Relaxed structures from a DFT study of interstitial H in Al2O3 (C2/m)

They can include metastable forms, forms that only their symmetry keeps from distorting, and reference structures, such as a clean host or a free molecule. Many lattices were held, and may come from another functional. Learned potentials proposed many of the starting structures, and made any amorphous part.

A supercell with the defect (76 Al, 1 H and 114 O atoms, net moment 1 μB), relaxed in HSE06:
191
Lattice="1.3533 11.64 -5.4554 -10.4556 5.82 -5.4297 3.1978 7.275 10.8979" pbc="T T T"
Al -8.433 14.549 -9.274
Al -8.428 17.457 -9.271
O -8.034 11.642 -7.569
O -8.034 14.549 -7.566
O -8.035 17.465 -7.56
Al -5.213 13.105 -7.056
Al -5.213 16.028 -7.054
O -4.279 11.647 -6.77
O -4.283 14.564 -6.766
Al -8.338 10.187 -6.435
Al -8.343 13.093 -6.431
Al -2.441 14.556 -6.442
Al -8.341 15.999 -6.428
O -6.506 10.184 -5.822
O -0.603 11.642 -5.819
O -6.506 13.097 -5.808
O -6.51 16.006 -5.804
O -6.522 18.895 -5.777
O -8.493 8.73 -5.064
O -2.587 10.187 -5.079
O -8.494 11.641 -5.07
O -2.59 13.1 -5.08
O -8.496 14.55 -5.067
O -2.594 16.007 -5.079
Al -6.65 5.81 -4.454
Al -6.645 8.73 -4.459
Al -0.755 10.185 -4.454
Al -6.649 11.651 -4.455
Al -0.762 13.093 -4.459
Al -6.66 14.552 -4.441
Al -6.658 17.459 -4.435
Al -6.665 20.369 -4.427
O -4.806 8.73 -4.124
O 1.089 10.185 -4.13
O -4.807 11.644 -4.129
O 1.082 13.087 -4.135
O -4.818 14.551 -4.119
O -4.817 17.46 -4.113
Al -3.879 7.272 -3.828
Al -3.878 10.188 -3.827
Al -3.881 13.098 -3.829
Al -3.884 16.005 -3.829
O -6.968 4.365 -3.307
O -6.937 7.255 -3.339
O -1.061 8.731 -3.318
O -6.937 10.205 -3.339
O -1.066 11.641 -3.32
O -6.968 13.096 -3.309
O -1.062 14.551 -3.321
O -6.971 16.004 -3.304
O -6.978 18.914 -3.295
O -6.978 21.824 -3.295
O -3.486 4.37 -2.12
O -3.456 7.272 -2.126
O -3.455 10.189 -2.125
O -3.486 13.09 -2.121
O -3.483 16 -2.121
O -3.482 18.913 -2.124
H -7.92 8.73 -2.025
Al -0.667 5.819 -1.609
Al -6.587 7.329 -1.607
Al -0.66 8.729 -1.612
Al -6.588 10.131 -1.607
Al -0.673 11.636 -1.612
Al -6.567 13.072 -1.6
Al -0.671 14.55 -1.612
Al -6.568 15.995 -1.597
Al -0.667 17.462 -1.61
Al -6.567 18.911 -1.592
Al -6.567 21.823 -1.592
O 0.272 4.363 -1.322
O -5.645 5.853 -1.313
O 0.271 7.273 -1.322
O -5.568 8.73 -1.287
O 0.272 10.186 -1.323
O -5.645 11.607 -1.314
O 0.264 13.094 -1.321
O -5.637 14.536 -1.31
O 0.265 16.005 -1.319
O -5.634 17.453 -1.309
O -5.632 20.367 -1.307
Al -3.8 5.831 -0.988
Al -3.762 8.73 -0.988
Al -3.8 11.631 -0.987
Al 2.09 13.065 -0.959
Al -3.796 14.545 -0.986
Al -3.792 17.458 -0.989
Al -3.79 20.369 -0.99
O -1.955 2.912 -0.363
O -1.956 5.817 -0.359
O -1.947 8.73 -0.358
O -1.957 11.643 -0.358
O -1.96 14.549 -0.364
O -1.959 17.459 -0.363
O -7.875 10.204 -0.321
O -7.863 13.093 -0.349
O -3.932 7.271 0.383
O -3.933 10.189 0.383
O 1.949 11.634 0.371
O -3.948 13.092 0.376
O 1.951 14.55 0.364
O -3.946 16.003 0.376
O -3.945 18.914 0.375
O -3.943 21.825 0.375
Al -2.117 4.37 0.996
Al -2.108 7.273 1.005
Al -2.11 10.187 1.006
Al -8.012 11.639 1.02
Al -2.113 13.092 0.998
Al -2.113 16.005 0.998
Al -2.113 18.917 0.999
O -0.271 4.373 1.321
O -0.264 7.274 1.328
O -6.175 8.729 1.34
O -0.269 10.183 1.328
O -6.171 11.639 1.341
O -0.269 13.096 1.325
O -6.173 14.549 1.337
O -0.27 16.006 1.324
O -6.172 17.459 1.336
O -0.271 18.918 1.325
O -6.171 20.37 1.336
Al 0.642 2.91 1.572
Al 0.675 5.822 1.614
Al -5.233 7.275 1.621
Al 0.669 8.73 1.613
Al -5.234 10.184 1.621
Al 0.659 11.639 1.622
Al -5.238 13.094 1.625
Al 0.661 14.551 1.62
Al -5.238 16.004 1.624
Al 0.658 17.464 1.621
Al -5.237 18.915 1.623
O -2.419 5.818 2.14
O -2.416 8.729 2.14
O -2.415 11.642 2.14
O -2.418 14.55 2.132
O -2.418 17.46 2.132
O -2.421 20.372 2.136
O 1.017 2.909 3.313
O 1.067 5.814 3.326
O 1.07 8.731 3.32
O -4.835 10.183 3.331
O 1.069 11.641 3.324
O -4.836 13.092 3.331
O 1.07 14.552 3.323
O -4.84 16.004 3.33
O 1.068 17.463 3.323
O 1.068 20.374 3.321
Al -2.016 8.731 3.846
Al -2.013 11.642 3.845
Al -2.012 14.552 3.837
Al -2.012 17.464 3.837
O -1.081 7.275 4.134
O -1.08 10.185 4.135
O -6.987 11.639 4.147
O -1.079 13.097 4.13
O -6.986 14.551 4.147
O -1.078 16.008 4.128
Al 0.738 4.394 4.497
Al 0.762 7.281 4.457
Al 0.762 10.186 4.459
Al -5.144 11.638 4.467
Al 0.762 13.097 4.46
Al -5.14 14.547 4.463
Al 0.762 16.007 4.46
Al 0.76 18.918 4.457
O -3.31 8.73 5.093
O 2.595 10.182 5.08
O -3.308 11.639 5.091
O 2.596 13.094 5.083
O -3.308 14.553 5.076
O 2.596 16.006 5.083
O 0.596 5.826 5.827
O 0.607 8.729 5.819
O 0.61 11.637 5.82
O -5.296 13.094 5.829
O 0.611 14.55 5.82
Al 2.442 8.728 6.441
Al 2.443 11.639 6.443
Al 2.442 14.549 6.446
Al -3.463 10.185 6.458
O -1.62 10.185 6.779
O -1.609 13.091 6.77
Al -0.685 8.731 7.069
Al -0.681 11.638 7.069
O 2.132 7.275 7.581
O 2.131 10.184 7.577
O 2.135 13.093 7.58
Al 2.535 7.275 9.288
Al 2.533 10.185 9.283
